Relaxed structures from a DFT study of these cases:
- Ti (P63/mmc)
- pseudomorphic Ti on Rh(111)

They can include metastable forms and reference structures, such as a clean host or a free molecule. Learned potentials proposed many of the starting structures, and made any amorphous part.

Whole layers (Rh8Ti, net moment 1.6 μB), relaxed in r2SCAN+rVV10 with the first 2 atoms held:
9
Lattice="2.6787 0 0 1.3393 2.3198 0 0 0 37.3" pbc="T T F"
Rh 1.339 0.773 2
Rh 2.679 1.547 4.187
Rh 0 0 6.353
Rh 1.34 0.773 8.551
Rh 2.679 1.546 10.74
Rh 1.34 2.319 12.92
Rh 1.34 0.773 15.099
Rh 2.68 1.546 17.347
Ti 1.342 0.772 19.484

Whole layers (Rh8Ti, net moment 0.8 μB), relaxed in PBEsol with the first 2 atoms held:
9
Lattice="2.673 0 0 1.3365 2.3149 0 0 0 37.2213" pbc="T T F"
Rh 1.337 0.772 1.996
Rh 2.673 1.543 4.178
Rh 0 0 6.339
Rh 1.336 0.772 8.533
Rh 2.673 1.544 10.717
Rh 2.673 0 12.895
Rh 1.336 0.772 15.07
Rh 2.673 1.544 17.298
Ti 1.335 0.774 19.451

Whole layers (Rh8Ti, net moment 0.8 μB), relaxed in rev-vdW-DF2 with the first 2 atoms held:
9
Lattice="2.6953 0 0 1.3476 2.3342 0 0 0 37.5313" pbc="T T F"
Rh 1.348 0.778 2.012
Rh 2.695 1.556 4.213
Rh 0 0 6.392
Rh 1.348 0.778 8.603
Rh 2.695 1.556 10.806
Rh 0 0 13.001
Rh 1.347 0.778 15.194
Rh 2.695 1.556 17.446
Ti 1.347 0.78 19.606

Whole layers (Rh8Ti, net moment 1 μB), relaxed in RPBE with the first 2 atoms held:
9
Lattice="2.725 0 0 1.3625 2.36 0 0 0 37.946" pbc="T T F"
Rh 1.363 0.787 2.035
Rh 2.725 1.573 4.26
Rh 0 0 6.46
Rh 1.362 0.787 8.697
Rh 2.725 1.573 10.924
Rh 0 0 13.143
Rh 1.363 0.787 15.359
Rh 2.725 1.573 17.645
Ti 1.363 0.789 19.82

Whole layers (Rh8Ti2, net moment 0.3 μB), relaxed in r2SCAN+rVV10 with the first 2 atoms held:
10
Lattice="2.6787 0 0 1.3393 2.3198 0 0 0 37.3" pbc="T T F"
Rh 1.339 0.773 2
Rh 2.679 1.547 4.187
Rh 0 0 6.353
Rh 1.339 0.773 8.551
Rh 2.679 1.546 10.741
Rh 1.339 2.319 12.92
Rh 1.339 0.773 15.102
Rh 2.679 1.546 17.347
Ti 1.34 0.773 19.501
Ti 2.68 1.547 21.863

Whole layers (Rh8Ti2, net moment 1.2 μB), relaxed in r2SCAN+rVV10 with the first 2 atoms held:
10
Lattice="2.6787 0 0 1.3393 2.3198 0 0 0 37.3" pbc="T T F"
Rh 1.339 0.773 2
Rh 2.679 1.547 4.187
Rh 2.678 0 6.353
Rh 1.339 0.774 8.551
Rh 2.678 1.547 10.741
Rh 2.678 0.001 12.92
Rh 1.339 0.774 15.102
Rh 2.678 1.548 17.349
Ti 1.338 0.776 19.493
Ti 2.678 0.003 21.838

Whole layers (Rh8Ti2), relaxed in PBEsol with the first 2 atoms held:
10
Lattice="2.673 0 0 1.3365 2.3149 0 0 0 37.2213" pbc="T T F"
Rh 1.337 0.772 1.996
Rh 2.673 1.543 4.178
Rh 2.673 0 6.339
Rh 1.336 0.772 8.532
Rh 2.673 1.544 10.716
Rh 2.673 0.001 12.893
Rh 1.336 0.773 15.07
Rh 2.672 1.545 17.302
Ti 1.335 0.775 19.443
Ti 2.671 0.005 21.769

Whole layers (Rh8Ti2), relaxed in rev-vdW-DF2 with the first 2 atoms held:
10
Lattice="2.6953 0 0 1.3476 2.3342 0 0 0 37.5313" pbc="T T F"
Rh 1.348 0.778 2.012
Rh 2.695 1.556 4.213
Rh 2.695 0.001 6.392
Rh 1.346 0.78 8.603
Rh 2.693 1.559 10.806
Rh 2.693 0.004 13
Rh 1.344 0.783 15.195
Rh 2.691 1.562 17.453
Ti 1.342 0.786 19.595
Ti 2.689 0.009 21.913

Whole layers (Rh8Ti2, net moment 0.5 μB), relaxed in RPBE with the first 2 atoms held:
10
Lattice="2.725 0 0 1.3625 2.36 0 0 0 37.946" pbc="T T F"
Rh 1.363 0.787 2.035
Rh 2.725 1.573 4.26
Rh 4.086 2.36 6.46
Rh 1.36 0.786 8.696
Rh 2.722 1.572 10.924
Rh 4.084 2.359 13.141
Rh 1.359 0.785 15.361
Rh 2.721 1.572 17.649
Ti 1.357 0.786 19.818
Ti 4.082 2.36 22.191

Whole layers (Rh8Ti3, net moment 0.6 μB), relaxed in r2SCAN+rVV10 with the first 2 atoms held:
11
Lattice="2.6787 0 0 1.3393 2.3198 0 0 0 37.3" pbc="T T F"
Rh 1.339 0.773 2
Rh 2.679 1.547 4.187
Rh 1.34 2.319 6.353
Rh 1.34 0.772 8.551
Rh 2.679 1.545 10.741
Rh 1.34 2.318 12.921
Rh 1.34 0.771 15.102
Rh 2.68 1.544 17.345
Ti 1.34 0.771 19.5
Ti 1.34 2.317 21.944
Ti 1.341 0.77 24.439

Whole layers (Rh8Ti3, net moment 1 μB), relaxed in r2SCAN+rVV10 with the first 2 atoms held:
11
Lattice="2.6787 0 0 1.3393 2.3198 0 0 0 37.3" pbc="T T F"
Rh 1.339 0.773 2
Rh 2.679 1.547 4.187
Rh 0 0 6.353
Rh 1.339 0.773 8.552
Rh 2.679 1.546 10.741
Rh 1.339 2.318 12.921
Rh 1.339 0.771 15.102
Rh 2.679 1.544 17.35
Ti 1.338 0.773 19.493
Ti 2.677 0 21.928
Ti 2.675 1.55 24.419

Whole layers (Rh8Ti3, net moment 0.4 μB), relaxed in PBEsol with the first 2 atoms held:
11
Lattice="2.673 0 0 1.3365 2.3149 0 0 0 37.2213" pbc="T T F"
Rh 1.337 0.772 1.996
Rh 2.673 1.543 4.178
Rh 0 0 6.339
Rh 1.337 0.771 8.532
Rh 2.673 1.543 10.716
Rh 1.337 2.315 12.894
Rh 1.337 0.771 15.07
Rh 2.673 1.543 17.296
Ti 1.336 0.772 19.462
Ti 2.672 0.001 21.924
Ti 1.336 0.772 24.362

Whole layers (Rh8Ti3, net moment 0.3 μB), relaxed in rev-vdW-DF2 with the first 2 atoms held:
11
Lattice="2.6953 0 0 1.3476 2.3342 0 0 0 37.5313" pbc="T T F"
Rh 1.348 0.778 2.012
Rh 2.695 1.556 4.213
Rh 1.349 2.332 6.391
Rh 1.35 0.773 8.603
Rh 2.699 1.549 10.805
Rh 1.352 2.325 13
Rh 1.351 0.768 15.194
Rh 2.699 1.545 17.444
Ti 1.344 0.768 19.613
Ti 4.034 2.324 22.071
Ti 1.338 0.77 24.511

Whole layers (Rh8Ti3, net moment 0.7 μB), relaxed in RPBE with the first 2 atoms held:
11
Lattice="2.725 0 0 1.3625 2.36 0 0 0 37.946" pbc="T T F"
Rh 1.363 0.787 2.035
Rh 2.725 1.573 4.26
Rh 0 0 6.46
Rh 1.363 0.786 8.697
Rh 2.725 1.573 10.924
Rh 1.363 2.359 13.143
Rh 1.363 0.786 15.361
Rh 2.726 1.572 17.645
Ti 1.363 0.786 19.832
Ti 0 0 22.323
Ti 1.363 0.786 24.828

Whole layers (Rh8Ti, net moment 0.4 μB), relaxed in r2SCAN+rVV10 with the first 2 atoms held:
9
Lattice="2.6787 0 0 1.3393 2.3198 0 0 0 37.3" pbc="T T F"
Rh 1.339 0.773 2
Rh 2.679 1.547 4.187
Rh 4.017 2.319 6.353
Rh 1.338 0.772 8.554
Rh 2.677 1.545 10.737
Rh 4.015 2.318 12.904
Rh 1.335 0.772 15.185
Ti 2.676 1.547 17.334
Rh 2.677 0.001 19.394

Whole layers (Rh8Ti, net moment 1.1 μB), relaxed in r2SCAN+rVV10 with the first 2 atoms held:
9
Lattice="2.6787 0 0 1.3393 2.3198 0 0 0 37.3" pbc="T T F"
Rh 1.339 0.773 2
Rh 2.679 1.547 4.187
Rh 0 0 6.356
Rh 1.34 0.773 8.556
Rh 2.679 1.546 10.737
Rh 1.34 2.319 12.909
Rh 1.34 0.773 15.182
Ti 2.679 1.546 17.337
Rh 1.34 0.773 19.399

Whole layers (Rh8Ti), relaxed in PBEsol with the first 2 atoms held:
9
Lattice="2.673 0 0 1.3365 2.3149 0 0 0 37.2213" pbc="T T F"
Rh 1.337 0.772 1.996
Rh 2.673 1.543 4.178
Rh 0.001 0.001 6.341
Rh 1.338 0.773 8.534
Rh 2.676 1.545 10.714
Rh 0.004 0.002 12.879
Rh 1.341 0.773 15.141
Ti 2.679 1.547 17.302
Rh 0.006 0.003 19.361

Whole layers (Rh8Ti), relaxed in rev-vdW-DF2 with the first 2 atoms held:
9
Lattice="2.6953 0 0 1.3476 2.3342 0 0 0 37.5313" pbc="T T F"
Rh 1.348 0.778 2.012
Rh 2.695 1.556 4.213
Rh 2.695 0 6.394
Rh 1.347 0.778 8.606
Rh 2.694 1.556 10.803
Rh 4.041 2.334 12.985
Rh 1.345 0.777 15.275
Ti 2.694 1.556 17.437
Rh 2.693 0 19.504

Whole layers (Rh8Ti), relaxed in RPBE with the first 2 atoms held:
9
Lattice="2.725 0 0 1.3625 2.36 0 0 0 37.946" pbc="T T F"
Rh 1.363 0.787 2.035
Rh 2.725 1.573 4.26
Rh 1.363 2.36 6.462
Rh 1.364 0.786 8.699
Rh 2.727 1.573 10.921
Rh 0.003 0 13.125
Rh 1.367 0.787 15.45
Ti 2.732 1.576 17.628
Rh 0.007 0.002 19.712
